Relaxed structures: Fd-3m MgAl2O4(100) on I4mm Pb2ZrTiO6(110) [perovskite (100)]

1 cell of MgAl2O4(100) on 1 of Pb2ZrTiO6(110), with [01-1] along [1-11]; the film is strained by +2.8% and −0.3% in the plane and −1.3% along its normal. The learned potential PET-MAD placed the film on the substrate, for up to three pairs of terminations. DFT then relaxed up to 6 Å on each side of the interface, with the rest of the substrate held and the rest of the film rigid, and the same atoms of each slab alone.

The strained slab of Fd-3m MgAl2O4(100) alone (18 Al, 9 Mg and 36 O atoms), relaxed in r2SCAN+rVV10:
63
Lattice="5.7721 0 0 -0.1768 5.7694 0 0 0 32" pbc="T T F"
O 4.702 2.833 6.636
O 1.794 4.185 7.173
Al 3.372 3.573 7.251
Mg 0.433 2.705 7.756
O 3.459 0.645 8.867
Al 1.835 5.229 8.888
O 0.575 0.826 8.96
O 3.497 3.965 8.998
O 0.364 4.051 9.209
Al 4.736 5.355 9.219
Mg 3.474 2.262 10.001
O 1.723 5.338 10.887
Al 0.638 1.005 11.01
Al 0.515 3.87 11.036
O 4.964 5.363 11.017
O 1.855 2.442 11.098
O 5.067 2.396 11.125
Mg 3.31 5.303 12.027
O 0.601 1.15 12.926
O 0.551 3.698 12.924
Al 2.019 2.424 13.017
Al 4.905 2.424 13.016
O 3.487 1.149 13.108
O 3.437 3.698 13.108
Mg 0.487 5.308 14.01
O 2.187 2.402 14.915
O 4.735 2.446 14.914
Al 3.506 0.981 15.005
Al 3.416 3.866 15.006
O 2.098 5.287 15.096
O 4.647 5.33 15.096
Mg 0.575 2.424 16.001
O 3.525 0.813 16.902
O 3.398 4.034 16.903
Al 1.931 5.309 16.994
Al 4.816 5.309 16.994
O 0.639 0.813 17.086
O 0.512 4.034 17.086
Mg 3.461 2.423 17.988
O 1.761 5.331 18.892
O 4.985 5.287 18.892
Al 0.619 0.981 18.983
Al 0.532 3.866 18.983
O 1.849 2.445 19.074
O 5.073 2.402 19.074
Mg 3.371 5.367 19.968
O 0.595 1.144 20.895
O 0.548 3.701 20.869
Al 2.026 2.442 20.954
Al 4.93 2.4 20.989
O 3.525 3.718 20.982
O 3.486 1.18 21.107
Mg 0.345 5.29 21.98
O 2.205 2.549 22.784
Al 3.48 3.943 22.784
O 4.742 2.498 23.03
O 2.054 5.184 22.994
Al 3.412 1.065 23.09
O 4.506 5.417 23.131
Mg 0.836 2.475 24.207
Al 1.589 5.311 24.727
O 2.326 1.138 24.819
O 0.893 3.961 25.357

The interface (18 Al, 9 Mg, 66 O, 10 Pb, 5 Ti and 5 Zr atoms), relaxed in r2SCAN+rVV10:
113
Lattice="5.7721 0 0 -0.1768 5.7694 0 0 0 51.84" pbc="T T F"
O 0.216 2.483 6.764
Zr 1.514 4.131 6.847
O 0.097 5.491 6.828
O 3.113 5.479 6.771
Ti 4.5 1.241 6.947
O 3.178 2.519 6.85
Pb 1.519 1.359 8.64
Pb 4.305 4.229 8.615
O 4.66 1.079 8.742
O 1.671 3.965 8.794
Zr 4.483 1.246 10.823
O 0.354 2.541 10.812
O 3.076 2.59 10.775
Ti 1.515 4.126 10.815
O 3.079 5.32 10.809
O 0.221 5.396 10.798
O 1.716 3.934 12.74
Pb 1.448 1.395 12.799
Pb 4.246 4.279 12.799
O 4.691 1.049 12.857
Ti 4.495 1.239 14.808
O 0.276 2.449 14.808
O 3.178 2.515 14.808
Zr 1.508 4.136 14.808
O 3.156 5.418 14.808
O 0.105 5.496 14.808
O 4.691 1.049 16.758
Pb 1.448 1.395 16.817
Pb 4.246 4.279 16.817
O 1.716 3.934 16.876
Zr 4.482 1.251 18.826
O 0.358 2.534 18.826
O 3.08 2.611 18.826
Ti 1.52 4.124 18.826
O 3.074 5.334 18.826
O 0.204 5.4 18.826
Pb 1.425 1.376 20.805
O 1.649 3.938 20.783
Pb 4.302 4.305 20.808
O 4.776 1.022 20.875
O 3.18 5.391 22.714
O 3.153 2.546 22.77
Zr 1.581 4.075 22.844
Ti 4.435 1.272 22.859
O 0.255 2.471 22.895
O 0.157 5.443 22.918
O 4.582 0.974 24.677
Pb 4.347 4.421 24.707
Pb 1.161 1.209 24.817
O 1.993 4.138 25.059
O 0.335 2.552 26.634
Al 1.119 4.042 26.576
O 0.125 5.405 26.698
Mg 0.183 1.124 27.773
O 1.841 4.038 28.416
O 4.193 4.065 28.831
O 1.887 1.144 28.859
O 4.343 1.176 28.878
Al 3.1 2.637 28.898
Al 3.015 5.443 28.908
Mg 0.166 4.051 29.588
O 3.068 2.423 30.734
O 2.929 5.661 30.735
Al 1.654 1.16 30.767
Al 4.569 1.163 30.78
O 0.214 2.453 30.826
O 0.076 5.644 30.828
Mg 3.042 4.043 31.786
O 4.734 1.148 32.663
O 1.51 1.176 32.662
Al 0.192 2.605 32.754
O 4.645 4.033 32.846
O 1.422 4.061 32.846
Al 0.104 5.49 32.754
Mg 3.122 1.162 33.748
O 0.165 2.772 34.652
Al 1.59 4.046 34.743
Al 4.476 4.047 34.743
O 0.131 5.321 34.651
O 3.051 2.772 34.834
O 3.016 5.32 34.834
Mg 0.236 1.161 35.738
O 1.759 4.033 36.641
O 4.308 4.061 36.639
Al 3.078 2.605 36.731
Al 2.99 5.489 36.732
O 1.847 1.148 36.823
O 4.396 1.176 36.823
Mg 0.147 4.046 37.725
O 3.106 2.436 38.629
O 2.962 5.657 38.63
Al 1.679 1.162 38.72
Al 4.565 1.161 38.721
O 0.218 2.436 38.812
O 0.077 5.657 38.811
Mg 3.092 4.046 39.706
O 4.729 1.142 40.632
O 1.514 1.174 40.606
Al 0.209 2.613 40.691
O 1.439 4.149 40.719
Al 0.078 5.514 40.727
O 4.676 4.033 40.845
Mg 3.108 1.02 41.717
O 0.311 2.794 42.521
Al 1.665 4.112 42.521
O 2.949 2.724 42.731
Al 4.563 3.956 42.827
O 0.183 5.329 42.767
O 3.107 5.182 42.869
Mg 0.279 1.424 43.944
Al 3.091 2.264 44.464
O 4.669 2.872 44.556
O 1.763 1.527 45.094
